Relaxed structures from a DFT study of gaseous Nb(OH)2; name: dihydroxoniobium

They can include metastable forms and fragments. An ion may have rearranged or come apart. Learned potentials proposed many of the starting structures.

The neutral form of Nb(OH)2 (2 H, 1 Nb and 2 O atoms, quartet), relaxed in ωB97X-D3(BJ):
5
pbc="F F F"
Nb 0 0.014 -0.021
O -1.266 -1.173 -0.784
H -1.904 -1.778 -1.151
O 1.267 1.181 0.771
H 1.904 1.757 1.184

The cation of Nb(OH)2 (2 H, 1 Nb and 2 O atoms, charge +1, triplet), relaxed in ωB97X-D3(BJ):
5
pbc="F F F"
Nb 0.005 0.011 -0.025
O -1.235 -1.139 -0.773
H -1.884 -1.741 -1.149
O 1.237 1.144 0.763
H 1.876 1.726 1.185

The anion of Nb(OH)2 (2 H, 1 Nb and 2 O atoms, charge -1, triplet), relaxed in ωB97X-D3(BJ):
5
pbc="F F F"
Nb 0 -0.014 0.021
O -1.543 -0.954 -0.632
H -2.298 -1.404 -0.991
O 1.543 0.941 0.651
H 2.298 1.432 0.951
